Relaxed structures: InAs0.0625P0.9375/MgSe0.9375Te0.0625 on InP(110)

Each layer is strained to the substrate's lattice, and an alloy is one quasirandom cell.

A superlattice of the two layers (As2In32Mg32P30Se30Te2), relaxed in r2SCAN:
128
Lattice="8.3226 0 0 0 11.77 0 0 0 33.7929" pbc="T T T"
P 2.088 4.424 1.008
P 6.233 4.425 0.977
P 2.094 10.269 0.963
P 6.228 10.277 1.009
In 4.157 5.851 1.145
In 0.004 11.678 1.076
In 4.155 11.721 1.133
In 0.003 5.83 1.161
P 4.163 1.516 3.135
As 8.32 1.518 3.121
In 2.122 3.029 3.122
In 6.2 3.038 3.104
P 4.163 7.418 3.141
P 8.32 7.417 3.143
In 2.08 8.89 3.106
In 6.242 8.897 3.139
In 4.16 0.049 5.229
P 2.086 4.466 5.229
P 6.236 4.465 5.221
In 0 5.935 5.226
In 4.161 5.944 5.23
P 2.089 10.329 5.22
P 6.233 10.334 5.243
In 0.001 0.015 5.261
P 0.001 1.518 7.315
P 4.161 1.517 7.315
In 2.083 2.992 7.313
In 6.24 2.991 7.309
P 0 7.399 7.316
P 4.161 7.398 7.316
In 2.086 8.866 7.309
In 6.237 8.863 7.319
In 0.001 0.014 9.369
In 4.161 0.05 9.404
P 2.086 4.47 9.394
P 6.236 4.468 9.394
In 0 5.934 9.406
In 4.161 5.943 9.403
P 2.089 10.33 9.397
P 6.233 10.333 9.398
As 0.001 1.508 11.512
P 4.161 1.512 11.498
In 2.12 3.028 11.49
In 6.203 3.027 11.494
P 0.001 7.397 11.497
P 4.161 7.397 11.502
In 2.08 8.875 11.495
In 6.243 8.872 11.486
In 4.161 0.06 13.603
P 2.087 4.481 13.585
P 6.235 4.481 13.591
In 0.001 5.949 13.603
In 4.161 5.962 13.618
P 2.09 10.338 13.593
P 6.233 10.342 13.572
In 0.001 0.021 13.665
In 2.081 2.877 15.551
In 6.242 2.886 15.567
In 2.085 8.77 15.586
In 6.238 8.775 15.555
P 4.163 1.457 15.725
P 4.165 7.35 15.742
P 8.32 7.353 15.723
P 8.321 1.461 15.754
Mg 0.005 5.881 17.749
Mg 0.005 0.019 17.801
Mg 4.157 0.019 17.781
Se 2.079 4.381 17.774
Se 6.244 4.377 17.81
Mg 4.157 5.874 17.76
Se 2.081 10.27 17.828
Se 6.242 10.277 17.778
Mg 6.242 8.676 19.778
Se 0.02 1.467 19.924
Se 4.142 1.465 19.91
Mg 6.242 2.919 19.936
Mg 2.081 2.96 19.905
Se 0.03 7.257 19.909
Se 4.132 7.257 19.914
Mg 2.081 8.788 19.931
Se 2.081 4.372 22.047
Te 6.242 10.237 22.017
Mg 0.107 0.076 22.062
Mg 4.055 0.078 22.055
Se 6.242 4.368 22.054
Mg 4.164 5.858 22.061
Mg 8.321 5.858 22.059
Se 2.082 10.242 22.052
Se 0.015 1.46 24.207
Se 4.147 1.458 24.205
Mg 6.242 2.926 24.177
Mg 2.081 2.952 24.183
Se 0.025 7.276 24.198
Se 4.136 7.277 24.198
Mg 2.081 8.806 24.183
Mg 6.242 8.711 24.276
Se 2.081 4.364 26.301
Se 6.242 4.365 26.303
Mg 0.011 5.831 26.308
Mg 4.151 5.831 26.306
Se 2.081 10.252 26.302
Se 6.241 10.263 26.3
Mg 0.007 11.749 26.306
Mg 4.154 11.751 26.31
Mg 6.242 8.7 28.316
Se 0.014 1.461 28.403
Se 4.146 1.459 28.414
Mg 6.241 2.925 28.427
Mg 2.081 2.951 28.418
Se 0.027 7.269 28.422
Se 4.135 7.269 28.418
Mg 2.081 8.802 28.418
Mg 0.107 0.071 30.544
Se 2.081 10.243 30.542
Mg 4.056 0.071 30.562
Se 2.079 4.359 30.559
Se 6.243 4.358 30.552
Mg 4.163 5.839 30.551
Mg 8.321 5.845 30.561
Te 6.243 10.235 30.566
Se 0.017 1.482 32.683
Se 4.145 1.482 32.709
Mg 2.081 3.006 32.745
Mg 6.241 2.973 32.721
Se 0.025 7.289 32.698
Se 4.135 7.29 32.677
Mg 2.084 8.841 32.701
Mg 6.238 8.734 32.846
